Relaxed surfaces of CaNb3O6 (Immm)

Miller indices refer to the conventional cell with roughly a = 6.7 Å, b = 7.1 Å, c = 10.3 Å. A slab's termination, or an adsorbate's site, needn't be the most stable one. Unless it was free, the lattice is the bulk crystal's, which may come from another functional.

A (011) slab (8 Ca, 24 Nb and 48 O atoms), relaxed in r2SCAN with the first 32 atoms held:
80
Lattice="7.0821 0 0 -0.7303 11.8156 0 0 0 25.11" pbc="T T F"
Nb 6.031 4.373 10.487
Nb 2.124 10.281 10.487
Ca 0.786 1.461 10.793
Ca 2.39 4.447 10.791
Ca 3.962 7.369 10.793
Ca 5.566 10.354 10.791
Nb 4.227 1.535 11.098
Nb 0.321 7.443 11.098
O 5.904 0.633 11.713
O 0.399 3.593 11.721
O 1.998 6.541 11.713
O 3.575 9.501 11.721
O 2.796 0.239 11.773
O 4.519 3.444 11.773
O 5.972 6.147 11.773
O 0.613 9.352 11.773
O 0.794 1.315 13.337
O 2.518 4.52 13.337
O 3.97 7.223 13.337
O 5.693 10.427 13.337
Nb 5.811 0.683 13.711
Nb 2.741 0.864 13.705
Nb 3.967 3.144 13.706
Nb 0.897 3.325 13.701
Nb 1.905 6.59 13.711
Nb 5.917 6.772 13.705
Nb 0.061 9.052 13.706
Nb 4.073 9.233 13.701
O 5.914 2.693 14.075
O 0.285 5.396 14.074
O 2.008 8.601 14.075
O 3.46 11.304 14.074
O 4.439 3.215 7.35
O 0.533 9.123 7.35
O 2.949 0.444 7.361
O 6.125 6.352 7.361
Nb 2.305 2.572 7.855
Nb 5.481 8.479 7.855
O 0.676 1.37 8.027
Nb 6.284 2.789 7.986
O 2.409 4.59 8.027
Nb 0.418 5.045 7.987
Nb 4.592 5.15 8.012
O 3.852 7.278 8.027
Nb 2.377 8.697 7.986
O 5.585 10.498 8.027
Nb 3.594 10.953 7.987
Nb 0.685 11.058 8.012
O 2.809 2.299 9.784
O 5.985 8.207 9.784
O 5.807 2.373 9.858
O 4.249 5.33 9.926
O 0.494 5.659 9.862
O 1.901 8.28 9.858
O 0.343 11.238 9.926
O 3.669 11.567 9.862
O 6.346 0.395 15.596
O 2.223 0.568 15.602
O 3.937 3.739 15.602
O 2.44 6.303 15.596
O 5.399 6.476 15.602
O 0.03 9.647 15.602
O 0.874 3.336 15.664
O 4.05 9.243 15.664
Nb 2.598 2.418 16.432
Nb 5.774 8.326 16.433
Ca 6.033 2.498 16.684
Ca 0.515 5.405 16.683
Ca 2.126 8.406 16.684
Ca 3.69 11.312 16.683
Nb 4.003 5.467 16.955
Nb 0.097 11.375 16.955
O 4.005 1.653 17.337
O 0.099 7.561 17.337
O 5.554 4.631 17.528
O 1.647 10.539 17.528
O 0.916 1.34 17.6
O 2.564 4.397 17.592
O 4.092 7.248 17.6
O 5.74 10.305 17.592

A (123) slab (20 Ca, 60 Nb and 120 O atoms), relaxed in r2SCAN:
200
Lattice="7.0821 0 0 -1.4432 29.8032 0 0 0 26.4697" pbc="T T F"
O 0.172 13.85 7.485
O 2.991 28.752 7.485
O 1.869 8.307 7.645
O 4.688 23.208 7.645
O 5.924 7.951 7.694
O 1.661 22.853 7.694
O 0.927 0.377 7.947
O 3.746 15.279 7.947
Ca 3.94 6.762 8.134
Ca -0.322 21.664 8.134
Nb 5.663 14.673 8.308
Nb 1.4 29.575 8.308
Nb 1.643 14.717 8.361
Nb 4.463 29.618 8.361
O 6.034 1.83 8.483
O 6.075 5.491 8.492
Nb 0.278 7.021 8.479
O 1.771 16.732 8.483
O 1.812 20.393 8.492
Nb 3.098 21.923 8.479
O 1.876 5.765 8.554
O 0.463 10.724 8.604
O 4.695 20.667 8.554
O 3.282 25.625 8.604
O 3.445 10.927 8.678
O -0.818 25.829 8.678
Nb 1.989 9.723 8.895
Nb 4.809 24.624 8.895
Ca 5.456 9.724 8.987
Ca 1.194 24.626 8.987
Nb 1.187 1.938 9.201
Nb 4.007 16.84 9.201
Nb 4.203 1.803 9.295
O 2.726 3.261 9.296
Nb -0.059 16.705 9.295
O 5.546 18.163 9.296
O 2.103 13.402 9.739
O 4.923 28.303 9.739
O 3.603 8.395 9.769
O 5.107 13.483 9.751
O -0.659 23.297 9.769
O 0.844 28.385 9.751
O 0.603 8.386 9.873
O 3.423 23.287 9.873
O 0.406 3.749 10.283
O 4.016 5.696 10.266
O 3.225 18.651 10.283
O -0.246 20.598 10.266
Nb 1.979 4.98 10.368
Nb 6 5.143 10.434
Ca 0.085 12.188 10.367
Nb 4.798 19.881 10.368
Nb 1.737 20.044 10.434
Ca 2.905 27.089 10.367
Nb 3.502 12.124 10.592
Nb -0.761 27.025 10.592
O 2.024 10.723 10.795
O 4.844 25.624 10.795
O 0.551 1.146 10.877
O 5.177 11.075 10.85
O 3.37 16.048 10.877
O 0.915 25.977 10.85
Nb 2.409 0.178 11.135
Nb 5.229 15.079 11.135
O 4.006 1.574 11.2
O -0.256 16.476 11.2
Nb 4.117 7.402 11.399
Nb -0.146 22.304 11.399
O 2.045 6.647 11.516
Nb 0.099 7.214 11.458
O 4.865 21.548 11.516
Nb 2.918 22.116 11.458
O 5.717 8.589 11.684
Ca 1.611 14.895 11.651
O 1.454 23.491 11.684
Ca 4.43 29.796 11.651
O 3.788 13.64 11.955
O -0.339 13.777 12.036
O -0.475 28.542 11.955
O 2.48 28.678 12.036
O 2.432 3.959 12.116
O 5.352 4.055 12.087
O 5.252 18.861 12.116
O 1.09 18.957 12.087
Ca 0.39 2.77 12.589
O 3.457 9.129 12.591
O 0.065 11.085 12.631
Ca 3.209 17.671 12.589
O -0.806 24.031 12.591
O 2.884 25.986 12.631
Nb 5.101 10.353 12.746
Nb 0.838 25.255 12.746
Nb 2.005 10.53 12.828
Nb 4.824 25.432 12.828
O 2.322 1.327 13
Nb 3.841 2.753 12.982
O 5.141 16.228 13
Nb -0.422 17.654 12.982
O 3.992 6.589 13.215
O -0.271 21.491 13.215
O 5.518 1.67 13.254
O 1.256 16.571 13.254
Nb 5.67 5.506 13.488
O 0.107 6.932 13.47
Nb 1.407 20.408 13.488
O 2.926 21.834 13.47
Nb 3.243 12.63 13.642
Nb -1.02 27.532 13.642
Nb 0.147 12.807 13.724
Nb 2.966 27.709 13.724
O 5.183 12.076 13.839
O 0.92 26.977 13.838
Ca 2.038 5.489 13.881
O 1.791 14.031 13.878
Ca 4.858 20.391 13.881
O 4.61 28.933 13.878
O 4.158 4.203 14.382
O -0.004 4.3 14.354
O 5.587 9.384 14.434
O -0.105 19.105 14.382
O 2.815 19.201 14.354
O 1.324 24.285 14.434
O 1.46 9.52 14.515
O 4.279 24.422 14.515
Ca 3.637 8.266 14.818
O -0.469 14.571 14.786
Ca -0.626 23.168 14.818
O 2.35 29.473 14.786
Nb 2.33 1.045 15.011
O 0.383 1.612 14.954
Nb 5.149 15.947 15.011
O 3.203 16.514 14.954
Nb 5.393 0.857 15.071
Nb 1.131 15.758 15.071
O 5.504 6.685 15.27
Nb 0.019 8.081 15.335
O 1.241 21.586 15.27
Nb 2.838 22.983 15.335
O 1.877 7.113 15.593
O 0.07 12.086 15.62
O 4.697 22.014 15.593
O 2.89 26.987 15.62
O 3.223 12.438 15.675
O -1.039 27.339 15.675
Nb 1.746 11.037 15.878
Nb 4.565 25.938 15.878
Nb 3.511 3.116 16.035
Nb -0.752 18.018 16.035
Nb 0.449 3.279 16.102
Ca 5.162 10.973 16.103
Nb 3.269 18.181 16.102
Ca 0.9 25.874 16.103
O 5.494 2.563 16.204
O 2.022 4.51 16.187
O 1.231 17.464 16.204
O 4.842 19.411 16.187
O 4.644 14.775 16.597
O 0.382 29.676 16.597
O 0.14 9.677 16.719
O 3.144 9.759 16.731
O 1.644 14.765 16.7
O 2.96 24.579 16.719
O -1.118 24.66 16.731
O 4.464 29.667 16.7
O 6.784 4.998 17.173
Nb 5.307 6.456 17.174
O 2.521 19.899 17.173
Nb 1.044 21.357 17.174
Nb 1.241 6.32 17.268
Nb 4.061 21.222 17.268
Ca -0.209 13.436 17.483
Ca 2.611 28.338 17.483
Nb 3.258 13.438 17.575
Nb -1.004 28.34 17.575
O 1.803 12.233 17.792
O 4.622 27.135 17.792
O 0.552 2.493 17.916
O 4.785 12.437 17.866
O 3.372 17.395 17.916
O 0.522 27.339 17.866
Nb 2.15 1.238 17.991
O 3.436 2.768 17.978
O 3.476 6.429 17.987
Nb 4.969 16.139 17.991
O -0.827 17.669 17.978
O -0.786 21.33 17.987
Nb 3.604 8.444 18.109
Nb -0.658 23.345 18.109
Nb 6.667 8.487 18.162
Nb 2.404 23.389 18.162
Ca 5.57 1.496 18.335
Ca 1.307 16.398 18.335
O 1.501 7.882 18.523
O 4.321 22.783 18.523
O 3.587 0.308 18.776
O 3.379 14.854 18.825
O -0.676 15.21 18.776
O -0.884 29.756 18.825
O 5.076 9.31 18.985
O 0.813 24.212 18.985

A (121) slab (16 Ca, 48 Nb and 96 O atoms), relaxed in r2SCAN:
160
Lattice="11.8381 0 0 3.354 13.762 0 0 0 28.79" pbc="T T F"
O 7.146 0.322 7.525
O 8.823 7.203 7.525
Nb 10.566 6.844 8.202
Nb 12.243 13.725 8.202
O 6.088 2.82 8.426
O 7.765 9.701 8.426
O 10.91 5.035 8.649
O 12.587 11.916 8.649
O 10.05 1.248 8.997
O 11.727 8.129 8.997
Nb 6.465 1.005 9.236
Nb 8.142 7.886 9.236
Ca 12.644 3.859 9.353
Ca 14.321 10.74 9.353
Nb 7.148 3.883 9.516
Nb 8.825 10.764 9.516
O 2.998 3.279 9.62
O 4.675 10.16 9.62
O 7.805 5.898 9.841
O 9.482 12.779 9.841
O 9.031 3.598 10
O 10.708 10.479 10
Nb 9.797 5.499 10.447
Nb 11.474 12.38 10.447
Nb 8.786 1.641 10.476
O 1.605 5.774 10.467
Nb 10.463 8.522 10.476
O 3.282 12.655 10.467
O 4.977 1.438 10.653
O 0.959 2.027 10.652
O 6.654 8.319 10.653
O 2.636 8.908 10.652
O 5.815 4.371 10.839
Ca 3.694 5.117 10.818
O 7.492 11.252 10.839
Ca 5.371 11.998 10.818
Nb 2.902 2.052 11.032
Nb 4.579 8.933 11.032
O 11.424 4.346 11.34
O 13.101 11.227 11.34
O 10.957 6.859 11.54
O 12.634 13.74 11.54
O 2.793 0.176 11.723
O 4.47 7.057 11.723
Nb 6.097 2.596 11.872
Nb 7.774 9.477 11.872
Ca 6.671 6.212 12.053
Ca 8.348 13.093 12.053
Nb 12.683 5.777 12.157
Nb 14.36 12.658 12.157
O 8.121 2.353 12.305
O 3.992 3.151 12.288
O 9.798 9.234 12.305
O 5.669 10.032 12.288
Nb 12.102 2.724 12.373
O 8.827 5.239 12.406
Nb 13.779 9.605 12.373
O 10.504 12.12 12.406
O 11.815 0.784 12.884
O 13.492 7.665 12.884
O 2.691 5.403 12.991
O 4.368 12.284 12.991
O 5.782 1.138 13.335
O 7.459 8.019 13.335
O 6.586 4.025 13.386
O 8.263 10.906 13.386
Ca 7.928 0.225 13.606
Nb 1.866 0.433 13.617
Nb 2.434 3.477 13.588
Ca 9.605 7.106 13.606
Nb 3.543 7.314 13.617
Nb 4.111 10.358 13.588
O 10.637 3.173 13.703
O 12.314 10.054 13.703
Nb 8.574 3.811 13.792
Nb 10.251 10.692 13.792
O 11.674 6.034 13.949
O 13.351 12.915 13.949
O 5.345 6.327 14.172
O 7.022 13.208 14.172
O 3.068 1.832 14.618
O 4.745 8.713 14.618
O 8.578 2.125 14.841
O 10.255 9.006 14.841
Nb 11.678 4.348 14.998
Nb 13.355 11.229 14.998
O 9.615 4.986 15.087
O 11.292 11.867 15.087
Nb 4.87 0.845 15.173
Ca 10.646 1.053 15.184
Nb 5.979 4.682 15.202
Nb 6.547 7.726 15.173
Ca 12.323 7.934 15.184
Nb 7.657 11.563 15.202
O 1.827 4.134 15.404
O 3.504 11.015 15.404
O 0.954 0.14 15.455
O 2.631 7.021 15.455
O 5.722 2.756 15.799
O 7.399 9.637 15.799
O 6.759 0.494 15.906
O 8.436 7.375 15.906
O 11.425 2.92 16.384
Nb 8.15 5.435 16.417
O 13.102 9.801 16.384
Nb 9.827 12.316 16.417
O 4.422 5.008 16.502
O 12.131 5.806 16.485
O 6.099 11.889 16.502
O 13.808 12.687 16.485
Nb 7.569 2.382 16.633
Nb 9.246 9.263 16.633
Ca 1.743 1.947 16.737
Ca 3.42 8.828 16.737
Nb 2.317 5.563 16.918
Nb 3.994 12.444 16.918
O 3.943 1.102 17.067
O 5.62 7.983 17.067
O 9.295 1.3 17.25
O 10.972 8.181 17.25
O 8.827 3.813 17.45
O 10.504 10.694 17.45
Nb 5.512 6.107 17.758
Nb 7.189 12.988 17.758
Ca 4.72 3.042 17.972
O 2.598 3.788 17.951
Ca 6.397 9.923 17.972
O 4.275 10.669 17.951
O 7.454 6.132 18.138
O 3.437 6.721 18.137
O 9.131 13.013 18.138
O 5.114 13.602 18.137
O 6.809 2.385 18.323
Nb 10.455 2.66 18.343
Nb 11.466 6.518 18.314
O 8.486 9.266 18.323
Nb 12.132 9.541 18.343
Nb 13.143 13.399 18.314
O 11.221 4.561 18.79
O 12.898 11.442 18.79
O 0.609 2.261 18.949
O 2.286 9.142 18.949
O 5.416 4.88 19.17
O 7.093 11.761 19.17
Nb 1.265 4.276 19.274
Nb 2.942 11.157 19.274
Ca 7.608 4.3 19.437
Ca 9.285 11.181 19.437
Nb 0.272 0.273 19.554
Nb 1.949 7.154 19.554
O 8.525 0.03 19.793
O 10.202 6.911 19.793
O 9.342 3.124 20.141
O 11.019 10.005 20.141
O 2.326 5.339 20.364
O 4.003 12.22 20.364
Nb 9.686 1.315 20.588
Nb 11.363 8.196 20.588
O 11.429 0.956 21.265
O 13.106 7.837 21.265

A (112) slab (8 Ca, 24 Nb and 48 O atoms), relaxed in r2SCAN with the first 30 atoms held:
80
Lattice="7.0821 0 0 -0.3564 9.742 0 0 0 29.723" pbc="T T F"
O 0.285 2.362 12.728
Nb 2.124 8.422 12.774
O 0.448 9.512 12.82
O 3.913 0.122 13.008
Ca 5.566 8.299 13.062
Nb 1.905 3.536 13.151
O 3.97 4.267 13.229
O 0.613 6.908 13.249
Nb 5.917 3.685 13.255
O 3.575 7.058 13.297
O 2.403 2.138 14.577
O 5.365 2.289 14.624
O 2.008 4.93 14.645
Nb 0.061 5.511 14.619
Nb 4.073 5.66 14.723
Ca 0.412 0.898 14.812
O 2.065 9.074 14.865
Nb 3.854 0.775 15.1
O 5.693 6.835 15.146
O 5.174 9.426 15.053
Nb 5.657 3.414 16.307
O 3.46 7.096 16.261
O 3.98 4.505 16.354
O 0.006 4.857 16.542
Ca 2.016 3.291 16.596
Nb 5.081 8.271 16.684
O 4.145 1.9 16.783
O 0.025 2.051 16.83
Nb 2.011 8.42 16.788
O 0.064 9.001 16.762
O 2.736 2.355 7.691
O 5.78 2.646 7.712
Ca 0.744 1.089 7.847
O 2.517 9.54 7.898
O 5.41 9.671 8.01
Nb 4.189 1.285 8.208
O 4.388 4.783 9.187
Nb 5.931 3.796 9.257
O 0.276 5.032 9.312
O 3.957 7.556 9.322
Ca 2.286 3.739 9.411
Nb 5.432 8.704 9.692
Nb 2.418 8.764 9.706
O 0.419 9.286 9.669
O 0.387 2.3 9.813
O 4.483 2.29 9.876
O 5.986 7.19 11.03
Nb 3.954 0.826 11.147
O 1.824 7.326 11.064
O 5.922 0.23 11.218
Nb 0.899 0.966 11.195
Ca 3.974 5.946 11.157
O 5.948 4.353 11.338
O 1.987 4.699 11.496
Nb 0.315 5.796 11.522
O 2.505 2.113 11.667
O 1.431 6.948 18.083
Nb 3.59 0.486 18.184
Ca 3.61 5.716 18.247
O 5.573 6.92 18.165
O 5.182 9.655 18.203
Nb 0.501 0.626 18.283
O 5.542 4.106 18.349
O 2.096 1.781 18.718
O 1.703 4.387 18.652
Nb -0.048 5.518 18.678
O 6.847 2.09 19.706
Nb 1.718 8.128 19.701
O 0.146 9.275 19.965
O 3.143 9.409 20.05
Nb 1.312 3.257 20.187
Nb 5.301 3.368 20.161
Ca 5.212 8.088 20.223
O 0.227 6.723 20.334
O 3.106 6.716 20.313
O 3.412 3.236 20.872
Nb 3.588 5.209 21.447
Nb 6.6 5.171 21.439
O 1.498 4.599 21.66
O 5.093 6.288 22.089

A (134) slab (16 Ca, 48 Nb and 96 O atoms, net moment 1.8 μB), relaxed in r2SCAN with the first 70 atoms held:
160
Lattice="7.0821 0 0 -1.0868 20.4698 0 0 0 29.2621" pbc="T T F"
Nb 3.611 11.327 11.748
Ca 0.786 1.401 11.84
Nb 0.54 11.503 11.794
O 2.161 12.751 11.786
O 4.354 5.318 12.042
O 5.558 10.791 11.973
O 0.38 5.713 12.097
Nb 4.227 1.385 12.153
Nb 6.031 4.279 12.375
O 1.709 20.42 12.431
O 5.904 0.345 12.486
O 3.614 15.343 12.555
Ca 2.39 4.263 12.688
O -0.072 13.382 12.742
Nb 1.549 14.63 12.734
Nb 5.561 14.806 12.78
O 5.952 8.147 12.873
O 1.833 8.305 12.866
O 4.519 3.022 13.344
O 0.399 3.18 13.336
Nb -0.296 16.991 13.43
Ca 3.962 7.064 13.522
Nb 3.716 17.167 13.476
O 5.337 18.415 13.468
O 0.448 10.982 13.724
O 1.651 16.454 13.655
Nb 0.321 7.048 13.835
O 3.556 11.377 13.779
O 5.972 5.613 14.113
Nb 2.124 9.942 14.057
O 0.794 0.536 14.237
O 1.998 6.008 14.168
Ca 5.566 9.926 14.37
O 3.104 19.045 14.424
Nb 4.725 20.293 14.415
Nb 2.741 -0.001 14.462
O 5.009 13.968 14.548
O 2.046 13.81 14.555
O 0.613 8.686 15.025
O 3.575 8.843 15.018
Nb 3.967 2.184 15.111
O 2.518 3.608 15.149
Nb 0.897 2.36 15.158
Ca 0.056 12.727 15.203
O 5.914 1.648 15.336
O 3.623 16.645 15.406
Nb 3.497 12.711 15.516
O -0.35 17.04 15.46
Nb 5.3 15.606 15.738
O 2.065 11.277 15.794
O 5.174 11.672 15.849
O 3.97 6.2 15.918
O 0.285 4.239 16.105
Nb 1.905 5.487 16.097
Nb 5.917 5.663 16.144
Ca 1.659 15.59 16.051
O 5.222 19.474 16.237
O 1.103 19.631 16.229
O 3.788 14.349 16.707
O -0.331 14.507 16.7
Nb 0.061 7.848 16.793
Nb 4.073 8.023 16.839
O 5.693 9.272 16.831
Ca 3.232 18.391 16.885
O 2.008 7.311 17.018
O 0.804 1.839 17.087
O 3.913 2.234 17.142
Nb -0.409 18.375 17.198
Nb 2.481 0.799 17.42
O 5.241 16.94 17.476
O 3.718 17.561 7.115
O 0.217 19.025 7.441
O 6.464 0.096 7.789
Nb 2.119 18.451 7.847
O 5.421 11.964 7.902
Nb 5.181 18.534 7.901
O 2.362 11.613 8.007
O 3.073 1.632 8.314
Nb 1.53 0.28 8.487
Nb 4.594 0.068 8.588
Ca 0.364 10.502 8.589
O 4.013 14.484 8.606
O -0.077 14.691 8.658
Nb 3.804 10.762 8.859
Nb 5.546 13.518 8.981
O 4.596 4.098 9.051
O 2.507 9.247 9.071
O 5.4 9.516 9.104
Ca 1.937 13.492 9.2
O 0.798 2.096 9.408
Nb 2.531 3.328 9.39
O 5.654 17.33 9.419
O 1.554 17.446 9.427
Nb 6.492 3.531 9.535
O 2.587 5.322 9.89
O 0.02 12.295 10.04
Nb 0.633 5.649 10.119
O 6.186 7.062 10.108
O 4.13 12.292 10.068
Nb 4.686 5.78 10.169
Ca 3.642 16.177 10.161
O -0.089 20.057 10.26
Nb -0.049 16.142 10.402
O 4.322 0.091 10.494
Nb 1.727 19.111 10.651
O 0.439 9.663 10.847
O 5.562 14.768 10.754
O 1.643 15.167 10.788
O 3.902 7.726 11.029
Nb 5.488 8.96 11.004
Nb 2.424 9.135 11.041
Ca 5.2 18.978 11.137
O 2.808 2.549 11.187
O 5.751 2.619 11.206
O 0.262 17.793 11.616
O 3.207 17.967 11.658
O 0.061 11.882 17.589
O 1.368 17.338 17.608
Ca 5.861 0.835 17.73
O 3.467 9.887 17.706
O 2.431 4.684 17.833
Nb 5.075 11.119 17.801
Nb 2.005 11.288 17.784
O 5.392 4.815 17.872
O -0.194 20.043 18.413
O 2.775 20.141 18.446
Nb 3.19 13.47 18.523
O 1.712 14.879 18.521
Ca 0.486 3.518 18.65
Nb 0.13 13.668 18.579
O 4.047 7.497 18.733
O 5.174 12.956 18.734
O 0.011 7.864 18.791
Nb 3.963 3.513 18.911
O 5.512 2.543 19.235
Nb 5.731 6.334 19.194
O 2.522 2.358 19.26
Ca 2.096 6.402 19.42
Nb 0.941 16.786 19.445
Nb 4.935 16.984 19.383
O 1.489 10.296 19.458
O 5.582 10.311 19.53
O -0.585 15.507 19.484
O 0.083 5.391 19.862
O 4.098 5.071 20.014
Nb 3.271 19.009 20.029
Nb -0.748 19.087 20.034
O 3.037 16.98 20.158
Ca 3.723 9.073 20.413
O 0.22 13.068 20.458
O 3.102 13.333 20.489
O 1.154 18.541 20.455
Nb 0.086 9.044 20.566
Nb 1.81 11.807 20.689
O 4.757 20.028 20.729
O 5.72 7.88 20.921
O 1.629 8.1 20.945
Ca 5.244 12.101 20.98
O 3.256 10.97 21.546
O 0.216 10.617 21.635

A (134) slab (16 Ca, 48 Nb and 96 O atoms, net moment 1.6 μB), relaxed in r2SCAN with the first 70 atoms held:
160
Lattice="7.0821 0 0 -1.0868 20.4698 0 0 0 29.2621" pbc="T T F"
Nb 3.611 11.327 11.748
Ca 0.786 1.401 11.84
Nb 0.54 11.503 11.794
O 2.161 12.751 11.786
O 4.354 5.318 12.042
O 5.558 10.791 11.973
O 0.38 5.713 12.097
Nb 4.227 1.385 12.153
Nb 6.031 4.279 12.375
O 1.709 20.42 12.431
O 5.904 0.345 12.486
O 3.614 15.343 12.555
Ca 2.39 4.263 12.688
O -0.072 13.382 12.742
Nb 1.549 14.63 12.734
Nb 5.561 14.806 12.78
O 5.952 8.147 12.873
O 1.833 8.305 12.866
O 4.519 3.022 13.344
O 0.399 3.18 13.336
Nb -0.296 16.991 13.43
Ca 3.962 7.064 13.522
Nb 3.716 17.167 13.476
O 5.337 18.415 13.468
O 0.448 10.982 13.724
O 1.651 16.454 13.655
Nb 0.321 7.048 13.835
O 3.556 11.377 13.779
O 5.972 5.613 14.113
Nb 2.124 9.942 14.057
O 0.794 0.536 14.237
O 1.998 6.008 14.168
Ca 5.566 9.926 14.37
O 3.104 19.045 14.424
Nb 4.725 20.293 14.415
Nb 2.741 -0.001 14.462
O 5.009 13.968 14.548
O 2.046 13.81 14.555
O 0.613 8.686 15.025
O 3.575 8.843 15.018
Nb 3.967 2.184 15.111
O 2.518 3.608 15.149
Nb 0.897 2.36 15.158
Ca 0.056 12.727 15.203
O 5.914 1.648 15.336
O 3.623 16.645 15.406
Nb 3.497 12.711 15.516
O -0.35 17.04 15.46
Nb 5.3 15.606 15.738
O 2.065 11.277 15.794
O 5.174 11.672 15.849
O 3.97 6.2 15.918
O 0.285 4.239 16.105
Nb 1.905 5.487 16.097
Nb 5.917 5.663 16.144
Ca 1.659 15.59 16.051
O 5.222 19.474 16.237
O 1.103 19.631 16.229
O 3.788 14.349 16.707
O -0.331 14.507 16.7
Nb 0.061 7.848 16.793
Nb 4.073 8.023 16.839
O 5.693 9.272 16.831
Ca 3.232 18.391 16.885
O 2.008 7.311 17.018
O 0.804 1.839 17.087
O 3.913 2.234 17.142
Nb -0.409 18.375 17.198
Nb 2.481 0.799 17.42
O 5.241 16.94 17.476
O 3.716 17.574 7.111
O 0.217 19.037 7.442
O 6.481 0.11 7.787
Nb 2.116 18.459 7.842
O 5.429 11.976 7.895
Nb 5.18 18.547 7.901
O 2.361 11.617 8.004
O 3.053 1.654 8.323
Nb 1.513 0.301 8.478
Nb 4.597 0.059 8.582
Ca 0.362 10.514 8.585
O 4.01 14.488 8.607
O -0.078 14.698 8.667
Nb 3.797 10.76 8.863
Nb 5.543 13.518 8.98
O 4.561 4.108 9.069
O 2.498 9.245 9.069
O 5.401 9.524 9.09
Ca 1.937 13.494 9.201
O 0.767 2.11 9.424
Nb 2.497 3.329 9.394
O 5.656 17.338 9.425
O 1.551 17.455 9.425
Nb 6.467 3.552 9.549
O 2.545 5.321 9.961
O 0.022 12.298 10.043
Nb 0.591 5.697 10.136
O 6.188 7.071 10.053
O 4.141 12.293 10.071
Nb 4.665 5.785 10.171
Ca 3.646 16.177 10.157
O -0.061 20.072 10.262
Nb -0.051 16.14 10.399
O 4.297 0.098 10.489
Nb 1.739 19.102 10.658
O 0.438 9.667 10.849
O 5.559 14.773 10.757
O 1.644 15.174 10.788
O 3.907 7.725 11.008
Nb 5.481 8.98 10.999
Nb 2.422 9.136 11.041
Ca 5.213 18.981 11.135
O 2.796 2.555 11.195
O 5.734 2.612 11.207
O 0.266 17.796 11.617
O 3.207 17.974 11.653
O 0.061 11.878 17.588
O 1.364 17.337 17.608
Ca 5.86 0.839 17.726
O 3.468 9.889 17.706
O 2.429 4.683 17.833
Nb 5.075 11.117 17.801
Nb 2.005 11.288 17.783
O 5.391 4.813 17.87
O -0.195 20.039 18.414
O 2.777 20.139 18.449
Nb 3.192 13.472 18.524
O 1.715 14.882 18.525
Nb 0.131 13.665 18.577
Ca 0.485 3.52 18.651
O 4.047 7.499 18.739
O 5.175 12.955 18.733
O 0.011 7.867 18.791
Nb 3.962 3.513 18.911
O 5.511 2.542 19.235
Nb 5.73 6.334 19.189
O 2.521 2.355 19.258
Ca 2.094 6.402 19.42
Nb 0.944 16.784 19.447
Nb 4.939 16.983 19.384
O 1.492 10.297 19.457
O 5.58 10.312 19.531
O -0.583 15.51 19.478
O 0.081 5.392 19.864
O 4.096 5.068 20.013
Nb 3.27 19.013 20.029
Nb -0.75 19.088 20.035
O 3.042 16.983 20.16
Ca 3.725 9.072 20.418
O 0.222 13.072 20.458
O 3.104 13.335 20.489
O 1.154 18.54 20.455
Nb 0.087 9.043 20.566
Nb 1.81 11.807 20.688
O 4.757 20.03 20.728
O 5.722 7.887 20.928
O 1.63 8.101 20.947
Ca 5.248 12.101 20.981
O 3.256 10.973 21.548
O 0.218 10.621 21.632
